Relaxed crystal structures

Cr2RuO6 (P42/mnm), relaxed in r2SCAN+U:
{"group": "P4_2/mnm", "cell": {"a": 4.5, "c": 8.85}, "sites": [["Ru", "2a", 0, 0, 0], ["Cr", "4e", 0, 0, 0.334], ["O", "4f", 0.3078, 0.3078, 0], ["O", "8j", 0.3015, 0.3015, 0.3334]]}

CrRuO4 (P2/c), relaxed in PBE+U:
{"group": "P2/c", "cell": {"a": 4.415, "b": 5.556, "c": 5.069, "beta": 91.08}, "sites": [["Cr", "2f", 0.5, 0.6417, 0.25], ["Ru", "2e", 0, 0.1506, 0.25], ["O", "4g", 0.2299, 0.116, 0.9251], ["O", "4g", 0.2667, 0.3845, 0.4156]]}

CrOsO4 (P2/c), relaxed in r2SCAN+U:
{"group": "P2/c", "cell": {"a": 4.406, "b": 5.54, "c": 5.049, "beta": 90.94}, "sites": [["Cr", "2f", 0.5, 0.6414, 0.25], ["Os", "2e", 0, 0.1534, 0.25], ["O", "4g", 0.2307, 0.116, 0.9239], ["O", "4g", 0.2659, 0.3848, 0.4164]]}

CrOsO4 (P21/c), relaxed in r2SCAN+U:
{"group": "P2_1/c", "cell": {"a": 6.039, "b": 4.541, "c": 5.473, "beta": 123.54}, "sites": [["Cr", "2a", 0, 0, 0], ["Os", "2b", 0.5, 0, 0], ["O", "4e", 0.1587, 0.3041, 0.3054], ["O", "4e", 0.6497, 0.3006, 0.3074]]}
